Relaxed structures from a DFT study of these cases:
- an O vacancy with added N near the interface of amorphous HfO2 on amorphous In3GaZn2O8
- an O vacancy near the interface of amorphous HfO2 on amorphous In3GaZn2O8

They can include metastable forms and reference structures, such as a clean host or a free molecule. Learned potentials proposed many of the starting structures, and made any amorphous part.

A periodic cell (Ga10Hf40In30NO159Zn20, charge +4, net moment 1 μB), relaxed in r2SCAN:
260
Lattice="11 0 0 0 11 0 0 0 26.6804" pbc="T T T"
O 4.306 5.782 0.346
In 1.709 9.303 0.3
O 5.091 0.009 0.523
O 3.458 8.297 0.748
Ga 0.82 4.12 0.761
O 10.487 5.423 0.894
In 9.622 1.853 0.98
Zn 5.079 1.893 1.073
O 0.388 7.819 1.146
O 6.965 5.324 1.44
Zn 6.896 7.426 1.441
O 7.412 9.669 1.497
O 8.845 7.364 1.613
In 9.617 9.41 1.822
O 0.56 2.647 1.914
O 0.703 10.241 1.943
O 1.918 5.063 2.024
In 4.848 9.527 1.999
In 1.861 0.989 2.051
In 3.649 6.517 2.15
Zn 7.223 0.414 2.321
In 8.859 5.272 2.313
O 3.562 2.196 2.385
Ga 0.723 6.486 2.419
O 9.233 0.419 2.501
Zn 5.922 4.114 2.481
O 6.378 2.257 2.557
O 9.112 3.21 2.741
O 5.377 7.623 2.78
O 3.138 10.447 2.97
Zn 3.009 3.801 3.312
O 2.108 7.348 3.323
O 4.582 5.018 3.487
O 5.805 10.7 3.571
O 10.509 5.877 3.664
In 1.565 9.266 3.741
Zn 4.322 0.934 3.767
In 10.968 3.442 3.944
O 10.289 9.086 3.912
Zn 7.77 2.405 3.958
O 0.705 1.305 4.223
O 7.885 5.607 4.224
In 9.989 0.131 4.527
In 5.79 6.558 4.651
In 9.254 7.362 4.655
O 1.849 3.833 4.856
O 7.298 8.059 4.918
O 8.041 0.658 4.956
In 6.68 9.919 5.331
O 3.556 1.437 5.417
O 9.761 3.602 5.619
O 7.049 3.05 5.657
O 3.876 6.86 5.717
Ga 8.062 4.622 5.823
O 1.898 9.204 5.803
In 1.584 1.408 6.156
In 2.641 5.222 6.203
O 6.291 5.445 6.341
O 4.766 9.722 6.32
O 10.777 0.066 6.511
O 9.896 7.947 6.546
Ga 3.43 8.438 6.507
Ga 4.277 0.447 6.783
Zn 5.474 3.534 6.77
In 7.648 1.405 6.942
Zn 0.334 9.163 6.937
O 7.497 10.331 7.231
O 5.592 1.535 7.419
O 8.791 5.301 7.421
O 0.973 5.503 7.369
O 3.807 4.115 7.48
In 10.537 3.945 7.609
O 2.767 0.461 7.821
O 0.872 2.3 7.943
Ga 9.078 7.062 7.882
O 9.099 2.264 8.1
Zn 6.452 5.965 8.149
O 3.027 8.137 8.327
In 10.394 0.546 8.527
O 6.393 4 8.744
O 7.494 7.525 8.742
O 0.586 9.691 8.871
Zn 1.214 6.388 9.008
In 7.066 9.639 9.106
O 10.3 7.005 9.264
In 2.694 10.006 9.329
Zn 5.431 1.216 9.385
Zn 2.179 2.024 9.366
In 4.422 4.331 9.495
O 4.922 10.31 9.623
O 7.289 1.115 9.745
In 8.061 3.292 9.721
O 9.119 9.947 9.748
O 10.133 4.216 9.763
O 5.32 6.298 9.853
O 4.067 2.373 9.981
O 2.687 5.412 10.096
In 3.571 7.315 10.211
Ga 10.568 8.72 10.223
O 10.504 1.128 10.501
O 1.292 7.586 10.66
O 2.374 0.424 10.78
Ga 9.829 5.857 10.764
O 8.025 5.185 11.033
In 6.996 6.993 11.031
O 6.608 9.007 11.136
In 8.604 0.519 11.211
O 1.724 2.898 11.195
O 9.146 7.547 11.42
In 10.67 2.968 11.538
O 3.467 8.914 11.515
Ga 5.056 9.928 11.552
O 8.554 2.686 11.754
Zn 0.802 0.294 11.851
In 3.598 1.842 11.99
In 2.097 4.746 12.027
O 0.018 9.517 12.01
O 10.894 5.125 12.175
O 5.411 0.661 12.348
O 4.165 3.942 12.327
In 1.621 8.162 12.655
Zn 8.192 4.363 12.759
O 6.024 6.355 12.894
O 8.224 10.575 12.987
O 10.872 1.45 13.141
In 9.385 8.696 13.126
O 2.904 6.385 13.267
Ga 4.568 5.37 13.362
O 5.187 9.544 13.605
O 2.693 0.951 13.663
O 6.716 2.213 13.687
O 10.942 7.343 13.809
N 6.605 3.341 13.893
O 1.342 3.891 13.923
Zn 6.021 7.833 14.105
Hf 6.548 10.968 14.063
Zn 3.42 10.252 14.324
O 9.072 4.749 14.364
Hf 0.026 5.455 14.384
O 7.88 8.282 14.443
O 2.272 8.655 14.617
Zn 9.774 0.834 14.688
Hf 1.222 2.012 14.687
O 4.41 5.265 15.217
O 0.427 0.008 15.432
O 8.076 0.502 15.379
Zn 8.418 6.855 15.544
Hf 3.104 7.021 15.51
O 10.409 2.644 15.553
O 4.928 7.905 15.737
O 4.879 2.306 15.768
O 1.506 5.807 15.9
O 5.81 10.743 16.079
Hf 5.716 4.037 16.236
O 7.131 5.503 16.24
O 10.018 5.964 16.244
O 3.05 10.556 16.242
O 2.31 2.296 16.37
O 7.433 2.86 16.384
Hf 9.152 3.967 16.446
Hf 1.239 9.763 16.721
Hf 4.186 0.985 16.993
O 7.572 7.864 17.161
Hf 5.769 8.963 17.22
Hf 7.741 0.967 17.303
O 2.421 7.845 17.316
O 10.722 8.308 17.392
O 10.963 4.146 17.682
Hf 0.589 6.432 17.681
O 9.416 10.709 17.696
Hf 1.793 3.341 17.953
O 9.186 2.115 18.246
O 5.544 4.446 18.195
Hf 7.024 6.125 18.249
O 5.917 1.319 18.342
O 8.467 4.696 18.269
Hf 8.991 8.839 18.401
O 5.272 7.405 18.486
O 4.434 9.991 18.471
O 7.161 10.038 18.509
O 1.259 10.728 18.472
O 3.418 2.109 18.659
O 2.106 5.199 18.725
O 0.874 2.117 19.19
Hf 10.412 0.596 19.281
Hf 9.895 3.726 19.507
O 10.61 5.971 19.515
O 8.221 7.208 19.526
Hf 3.55 8.202 19.459
Hf 5.223 2.941 19.614
O 1.479 7.788 19.797
O 9.97 9.523 20.029
Hf 2.457 0.776 20.113
Hf 5.874 10.686 20.057
O 6.893 2.749 20.514
O 4.543 1.131 20.709
O 9.773 1.98 20.727
Hf 1.465 5.824 20.67
O 3.603 6.597 20.666
O 2.696 9.816 20.748
O 8.631 4.624 20.763
O 5.024 9.069 20.901
O 0.615 0.244 21.023
O 0.404 4.043 21.026
O 4.337 3.827 21.16
Hf 9.245 6.447 21.185
Hf 0.681 9.138 21.249
O 7.316 10.741 21.36
O 2.288 2.014 21.715
O 0.067 7.047 21.906
Hf 0.272 2.198 22.13
O 8.017 7.714 22.136
Hf 7.487 3.664 22.162
Hf 4.327 5.618 22.339
O 6.351 5.357 22.369
O 2.193 5.69 22.549
Hf 4.132 2.227 22.72
Hf 3.871 9.222 22.654
Hf 8.192 9.634 22.695
O 1.946 8.629 22.839
O 10.205 9.468 22.815
O 4.19 0.119 23.122
O 8.767 5.392 23.114
O 6.179 2.444 23.258
O 8.927 2.674 23.305
O 4.782 7.471 23.295
O 0.587 0.733 23.742
O 3.99 4.103 23.651
O 0.453 3.313 23.827
Hf 7.212 6.704 23.855
Hf 1.309 6.933 23.868
O 8.616 0.004 24.264
O 7.239 8.758 24.274
O 3.208 1.893 24.585
Hf 9.738 4.242 24.581
Hf 7.514 1.756 24.724
Hf 10.492 10.299 24.732
O 6.119 0.263 24.933
O 10.883 5.97 24.906
O 3.722 9.266 24.872
O 5.702 5.841 24.994
O 2.788 6.352 25.035
Hf 4.117 0.176 25.305
Hf 1.169 1.931 25.305
O 0.574 8.552 25.261
O 8.018 3.587 25.482
O 8.351 6.374 25.52
Hf 3.847 4.349 25.637
Hf 4.446 7.439 25.65
Hf 7.25 9.949 26.118
O 10.849 0.594 26.235
O 10.578 3.143 26.201
O 9.266 9.205 26.234
O 5.291 3.172 26.347
O 2.147 3.559 26.297
Zn 6.736 4.75 26.309
Hf 10 7.168 26.38
O 2.385 0.364 26.535
O 6.041 8.31 26.557
O 7.918 1.017 26.66

A periodic cell (Ga10Hf40In30NO159Zn20, charge +2, net moment 1 μB), relaxed in r2SCAN:
260
Lattice="11 0 0 0 11 0 0 0 26.6804" pbc="T T T"
O 4.316 5.775 0.332
In 1.716 9.297 0.294
O 5.087 0.016 0.525
O 3.466 8.292 0.738
Ga 0.83 4.116 0.762
O 10.493 5.418 0.897
In 9.626 1.854 0.986
Zn 5.078 1.897 1.082
O 0.397 7.814 1.143
O 6.977 5.33 1.44
Zn 6.904 7.431 1.441
O 7.417 9.665 1.492
O 8.853 7.362 1.609
In 9.619 9.407 1.825
O 0.571 2.646 1.923
O 0.706 10.233 1.937
O 1.928 5.065 2.015
In 4.849 9.526 1.99
In 1.863 0.982 2.055
In 3.657 6.515 2.133
Zn 7.227 0.422 2.303
In 8.869 5.27 2.321
O 3.566 2.187 2.395
Ga 0.73 6.483 2.418
O 9.236 0.416 2.506
Zn 5.941 4.119 2.484
O 6.396 2.266 2.552
O 9.116 3.204 2.747
O 5.377 7.623 2.77
O 3.136 10.438 2.97
Zn 3.022 3.803 3.312
O 2.118 7.352 3.308
O 4.592 5.021 3.474
O 5.806 10.708 3.552
O 10.513 5.888 3.663
In 1.559 9.261 3.745
Zn 4.31 0.918 3.789
O 10.285 9.084 3.912
Zn 7.768 2.404 3.986
In 10.977 3.429 3.959
O 0.705 1.288 4.231
O 7.886 5.598 4.226
In 9.973 0.128 4.543
In 5.786 6.561 4.655
In 9.251 7.357 4.665
O 1.857 3.859 4.838
O 7.296 8.071 4.867
O 8.032 0.668 4.974
In 6.672 9.924 5.319
O 3.549 1.422 5.433
O 9.764 3.607 5.616
O 7.045 3.045 5.688
O 3.87 6.864 5.703
Ga 8.059 4.617 5.836
O 1.878 9.181 5.8
In 1.576 1.353 6.177
In 2.641 5.221 6.221
O 6.3 5.46 6.343
O 4.751 9.714 6.286
O 10.758 0.053 6.517
Ga 3.418 8.432 6.519
O 9.886 7.939 6.551
Ga 4.272 0.43 6.814
Zn 5.478 3.526 6.82
In 7.621 1.388 7.005
Zn 0.325 9.153 6.955
O 7.489 10.304 7.209
O 5.567 1.531 7.444
O 8.798 5.295 7.421
O 0.962 5.511 7.362
O 3.826 4.161 7.502
In 10.538 3.946 7.628
O 2.731 0.393 7.794
O 0.874 2.299 7.933
Ga 9.085 7.049 7.901
O 9.106 2.283 8.09
Zn 6.423 5.977 8.157
O 2.999 8.103 8.325
In 10.37 0.539 8.543
O 7.498 7.519 8.734
O 6.387 4.01 8.762
O 0.568 9.687 8.867
Zn 1.23 6.431 8.996
In 7.052 9.626 9.095
O 10.312 6.99 9.271
In 2.675 9.981 9.348
Zn 2.12 2.029 9.4
Zn 5.412 1.185 9.465
O 4.907 10.253 9.543
O 7.298 1.09 9.637
In 4.411 4.337 9.551
In 8.064 3.329 9.735
O 9.111 9.958 9.726
O 10.106 4.228 9.777
O 5.322 6.307 9.839
O 4.017 2.369 9.923
O 2.665 5.447 10.075
In 3.587 7.326 10.249
Ga 10.548 8.719 10.238
O 10.484 1.154 10.498
O 1.308 7.65 10.655
O 2.348 0.433 10.76
Ga 9.803 5.862 10.806
O 8.027 5.193 11.129
In 6.994 6.993 11.062
O 6.61 9.014 11.124
In 8.557 0.542 11.187
O 1.682 2.908 11.204
O 9.164 7.593 11.394
O 3.486 8.93 11.535
Ga 5.066 9.955 11.543
In 10.629 2.992 11.59
O 8.529 2.662 11.723
Zn 0.78 0.32 11.836
In 3.608 1.866 11.973
In 2.084 4.769 12.018
O 0.005 9.546 12.007
O 5.401 0.712 12.072
O 4.117 4.01 12.194
O 10.932 5.168 12.161
In 1.605 8.174 12.669
O 5.854 6.531 12.826
Zn 7.947 4.21 12.87
O 8.199 10.655 12.985
O 10.855 1.447 13.145
In 9.361 8.76 13.115
O 2.863 6.377 13.289
Ga 4.629 5.307 13.357
O 5.218 9.769 13.619
O 2.704 0.997 13.664
O 6.476 2.261 13.836
O 10.916 7.392 13.811
O 1.313 3.876 13.938
N 6.455 3.578 13.963
Zn 5.995 8.014 14.03
Hf 6.55 0.287 14.056
O 9.181 4.676 14.34
Zn 3.429 10.295 14.327
Hf 0.039 5.489 14.361
O 7.886 8.162 14.351
O 2.288 8.678 14.61
Zn 9.755 0.781 14.674
Hf 1.195 2.002 14.691
O 4.413 5.317 15.211
O 8.108 0.353 15.429
O 0.429 10.947 15.397
Zn 8.454 6.832 15.504
Hf 3.129 7.022 15.471
O 10.367 2.536 15.591
O 4.929 7.979 15.694
O 4.733 2.363 15.929
O 1.526 5.824 15.892
Hf 5.774 3.99 16.059
O 5.817 10.843 16.15
O 7.217 5.474 16.222
O 10.042 5.963 16.248
O 3.051 10.54 16.253
O 2.208 2.224 16.416
O 7.461 2.789 16.447
Hf 9.158 3.936 16.393
Hf 1.244 9.751 16.713
Hf 4.185 0.93 17.067
O 7.588 7.876 17.125
Hf 5.801 8.971 17.188
Hf 7.752 0.928 17.312
O 2.442 7.841 17.322
O 10.741 8.293 17.402
O 10.972 4.112 17.668
Hf 0.603 6.418 17.651
O 9.454 10.676 17.716
Hf 1.798 3.315 17.97
O 5.614 4.452 18.169
Hf 7.036 6.065 18.186
O 9.199 2.054 18.323
O 8.5 4.664 18.263
O 5.934 1.292 18.42
O 5.278 7.42 18.442
Hf 8.997 8.81 18.391
O 4.446 9.994 18.482
O 7.183 10.019 18.53
O 1.274 10.721 18.486
O 3.422 2.108 18.703
O 2.109 5.194 18.724
O 0.874 2.109 19.229
Hf 10.421 0.57 19.299
Hf 3.566 8.194 19.416
Hf 9.903 3.693 19.489
O 10.627 5.964 19.511
O 8.222 7.174 19.502
Hf 5.258 2.973 19.555
O 1.495 7.785 19.808
Hf 2.471 0.766 20.128
O 9.971 9.486 20.052
Hf 5.89 10.695 20.058
O 6.895 2.761 20.526
Hf 1.473 5.818 20.649
O 3.624 6.591 20.642
O 4.55 1.122 20.735
O 9.782 1.965 20.771
O 8.668 4.605 20.776
O 2.715 9.803 20.755
O 5.044 9.062 20.901
O 0.631 0.227 21.046
O 0.422 4.037 21.03
O 4.354 3.817 21.143
Hf 9.257 6.441 21.142
Hf 0.696 9.124 21.243
O 7.328 10.748 21.378
O 2.303 2.01 21.73
O 0.071 7.038 21.91
Hf 0.292 2.203 22.123
O 8.034 7.704 22.128
Hf 7.504 3.659 22.16
Hf 4.339 5.604 22.299
O 6.365 5.352 22.362
O 2.212 5.691 22.535
Hf 3.885 9.214 22.631
Hf 4.154 2.22 22.695
Hf 8.21 9.622 22.688
O 1.959 8.62 22.845
O 10.219 9.462 22.829
O 4.199 0.109 23.127
O 8.773 5.38 23.125
O 6.193 2.446 23.275
O 8.923 2.669 23.336
O 4.787 7.458 23.291
O 4.002 4.101 23.634
O 0.6 0.728 23.753
O 0.453 3.311 23.837
Hf 7.228 6.692 23.84
Hf 1.317 6.922 23.849
O 7.254 8.748 24.269
O 8.62 10.994 24.274
O 3.223 1.895 24.583
Hf 9.739 4.24 24.589
Hf 7.522 1.757 24.732
Hf 10.501 10.297 24.732
O 6.128 0.256 24.938
O 10.896 5.965 24.909
O 3.733 9.261 24.871
O 5.721 5.835 24.989
O 2.793 6.345 25.032
Hf 4.124 0.173 25.296
Hf 1.179 1.928 25.305
O 0.58 8.547 25.262
O 8.036 3.575 25.522
O 8.363 6.368 25.519
Hf 3.857 4.34 25.618
Hf 4.455 7.431 25.627
Hf 7.262 9.939 26.108
O 10.853 0.596 26.242
O 10.593 3.141 26.211
O 9.276 9.199 26.236
O 5.299 3.168 26.347
O 2.16 3.557 26.298
Zn 6.741 4.752 26.311
Hf 10.011 7.164 26.377
O 2.39 0.36 26.532
O 6.045 8.308 26.551
O 7.922 1.005 26.673

A periodic cell (Ga10Hf40In30NO159Zn20, charge +3), relaxed in r2SCAN:
260
Lattice="11 0 0 0 11 0 0 0 26.6804" pbc="T T T"
O 4.311 5.776 0.338
In 1.712 9.299 0.297
O 5.086 0.012 0.524
O 3.462 8.293 0.742
Ga 0.826 4.117 0.761
O 10.491 5.42 0.896
In 9.624 1.853 0.982
Zn 5.076 1.895 1.076
O 0.391 7.817 1.145
O 6.97 5.327 1.44
Zn 6.899 7.427 1.439
O 7.413 9.665 1.493
O 8.848 7.363 1.61
In 9.617 9.408 1.824
O 0.564 2.646 1.919
O 0.704 10.237 1.94
O 1.923 5.063 2.019
In 4.848 9.526 1.994
In 1.861 0.985 2.052
In 3.652 6.515 2.14
Zn 7.224 0.418 2.308
In 8.863 5.272 2.319
O 3.562 2.192 2.388
Ga 0.725 6.484 2.418
O 9.233 0.418 2.503
Zn 5.928 4.118 2.481
O 6.385 2.262 2.552
O 9.113 3.208 2.746
O 5.376 7.623 2.774
O 3.136 10.442 2.97
Zn 3.014 3.802 3.314
O 2.112 7.35 3.316
O 4.586 5.02 3.482
O 5.805 10.705 3.56
O 10.51 5.885 3.665
In 1.561 9.263 3.743
Zn 4.315 0.926 3.776
O 10.286 9.087 3.913
Zn 7.765 2.407 3.97
In 10.97 3.439 3.953
O 0.702 1.301 4.229
O 7.886 5.608 4.226
In 9.979 0.132 4.535
In 5.787 6.564 4.653
In 9.252 7.363 4.663
O 1.85 3.851 4.848
O 7.295 8.069 4.894
O 8.035 0.668 4.965
In 6.674 9.926 5.327
O 3.548 1.437 5.42
O 9.764 3.613 5.622
O 7.048 3.054 5.67
O 3.872 6.869 5.712
Ga 8.062 4.625 5.831
O 1.886 9.198 5.802
In 1.575 1.39 6.168
In 2.637 5.23 6.211
O 6.295 5.459 6.343
O 4.756 9.728 6.303
O 10.763 0.069 6.517
Ga 3.423 8.444 6.513
O 9.889 7.951 6.55
Ga 4.272 0.45 6.794
Zn 5.477 3.541 6.792
Zn 0.327 9.168 6.948
In 7.634 1.403 6.97
O 7.489 10.325 7.222
O 5.577 1.543 7.428
O 8.792 5.31 7.422
O 0.968 5.517 7.371
O 3.815 4.145 7.488
In 10.535 3.956 7.624
O 2.747 0.441 7.806
O 0.869 2.309 7.939
Ga 9.081 7.067 7.896
O 9.096 2.281 8.099
Zn 6.441 5.984 8.153
O 3.016 8.134 8.328
In 10.377 0.55 8.541
O 7.496 7.537 8.742
O 6.391 4.014 8.755
O 0.575 9.698 8.87
Zn 1.22 6.42 9.008
In 7.059 9.658 9.111
O 10.306 7.005 9.272
In 2.681 10.007 9.337
Zn 5.415 1.222 9.416
Zn 2.146 2.035 9.384
In 4.415 4.349 9.516
O 4.903 10.305 9.6
O 7.285 1.087 9.694
In 8.062 3.32 9.73
O 9.117 9.964 9.745
O 10.115 4.233 9.772
O 5.319 6.316 9.843
O 4.039 2.388 9.957
O 2.679 5.444 10.09
In 3.58 7.34 10.233
Ga 10.556 8.729 10.235
O 10.495 1.151 10.504
O 1.303 7.636 10.658
O 2.359 0.44 10.769
Ga 9.812 5.868 10.793
In 6.997 7.008 11.04
O 8.025 5.202 11.095
O 6.597 9.022 11.13
In 8.579 0.544 11.214
O 1.698 2.911 11.2
O 9.156 7.585 11.406
O 3.477 8.931 11.543
In 10.642 2.993 11.571
Ga 5.057 9.965 11.557
O 8.541 2.678 11.726
Zn 0.791 0.319 11.846
In 3.591 1.868 11.984
In 2.087 4.763 12.018
O 0.009 9.544 12.015
O 5.391 0.713 12.24
O 10.925 5.162 12.164
O 4.144 3.989 12.28
In 1.609 8.182 12.667
Zn 8.007 4.287 12.824
O 5.941 6.459 12.858
O 8.182 10.607 12.988
O 10.857 1.457 13.146
In 9.37 8.737 13.123
Ga 4.564 5.391 13.348
O 2.874 6.395 13.279
O 5.2 9.669 13.622
O 2.681 0.969 13.656
O 6.659 2.233 13.754
O 10.929 7.376 13.811
O 1.325 3.887 13.927
N 6.598 3.434 13.964
Hf 6.532 0.148 14.073
Zn 6.017 7.942 14.065
O 9.141 4.707 14.345
Zn 3.416 10.276 14.324
Hf 0.033 5.478 14.368
O 7.895 8.208 14.404
O 2.274 8.666 14.63
Zn 9.77 0.811 14.683
Hf 1.209 2.014 14.692
O 4.411 5.279 15.203
O 8.098 0.436 15.403
O 0.43 10.977 15.416
Zn 8.437 6.82 15.514
Hf 3.116 7.024 15.503
O 10.394 2.583 15.582
O 4.933 7.931 15.713
O 4.835 2.279 15.799
O 1.518 5.815 15.897
Hf 5.738 3.986 16.121
O 5.826 10.771 16.121
O 7.18 5.46 16.216
O 3.049 10.55 16.249
O 10.034 5.957 16.251
O 2.282 2.283 16.381
O 7.455 2.813 16.426
Hf 9.159 3.949 16.419
Hf 1.239 9.75 16.713
Hf 4.198 0.943 17.026
O 7.581 7.847 17.14
Hf 5.792 8.949 17.206
Hf 7.753 0.939 17.313
O 2.441 7.838 17.327
O 10.736 8.292 17.396
O 10.97 4.121 17.678
Hf 0.595 6.416 17.669
O 9.436 10.677 17.705
Hf 1.799 3.323 17.964
O 5.579 4.422 18.156
Hf 7.026 6.072 18.204
O 9.198 2.069 18.292
O 8.485 4.667 18.267
O 5.931 1.292 18.381
Hf 8.993 8.807 18.396
O 5.274 7.393 18.462
O 4.444 9.981 18.472
O 7.176 10.01 18.522
O 1.268 10.713 18.478
O 3.425 2.096 18.672
O 2.11 5.19 18.724
O 0.878 2.099 19.205
Hf 10.419 0.569 19.289
Hf 3.558 8.188 19.433
Hf 9.903 3.697 19.5
O 10.618 5.96 19.514
O 8.214 7.172 19.509
Hf 5.243 2.948 19.58
O 1.487 7.777 19.801
O 9.97 9.489 20.04
Hf 2.468 0.76 20.115
Hf 5.884 10.68 20.056
O 6.898 2.754 20.516
O 4.55 1.12 20.717
Hf 1.469 5.813 20.66
O 3.612 6.586 20.653
O 2.708 9.8 20.748
O 9.784 1.961 20.751
O 8.659 4.603 20.774
O 5.037 9.056 20.899
O 0.627 0.224 21.032
O 0.421 4.028 21.023
O 4.348 3.815 21.147
Hf 9.248 6.438 21.16
Hf 0.69 9.121 21.245
O 7.324 10.741 21.367
O 2.299 2.002 21.716
O 0.068 7.035 21.908
Hf 0.288 2.19 22.124
O 8.026 7.705 22.13
Hf 7.495 3.658 22.161
Hf 4.333 5.605 22.316
O 6.359 5.351 22.362
O 2.203 5.684 22.543
Hf 3.879 9.211 22.639
Hf 4.145 2.216 22.704
Hf 8.203 9.624 22.689
O 1.954 8.618 22.84
O 10.213 9.46 22.822
O 4.197 0.108 23.121
O 8.768 5.382 23.12
O 6.186 2.439 23.264
O 8.922 2.667 23.322
O 4.784 7.458 23.291
O 3.997 4.096 23.639
O 0.596 0.725 23.747
O 0.452 3.306 23.829
Hf 7.219 6.695 23.845
Hf 1.312 6.922 23.858
O 7.247 8.75 24.269
O 8.618 10.995 24.269
O 3.215 1.888 24.58
Hf 9.739 4.236 24.582
Hf 7.518 1.754 24.728
Hf 10.497 10.294 24.731
O 6.124 0.256 24.935
O 10.888 5.963 24.907
O 3.728 9.259 24.869
O 5.711 5.833 24.99
O 2.79 6.344 25.034
Hf 4.12 0.17 25.298
Hf 1.175 1.926 25.304
O 0.577 8.545 25.261
O 8.028 3.578 25.503
O 8.355 6.372 25.52
Hf 3.853 4.342 25.625
Hf 4.45 7.431 25.637
Hf 7.257 9.941 26.111
O 10.85 0.593 26.237
O 10.587 3.141 26.205
O 9.272 9.2 26.234
O 5.296 3.167 26.344
O 2.155 3.554 26.297
Zn 6.74 4.75 26.31
Hf 10.005 7.163 26.377
O 2.387 0.359 26.532
O 6.042 8.306 26.552
O 7.92 1.008 26.667
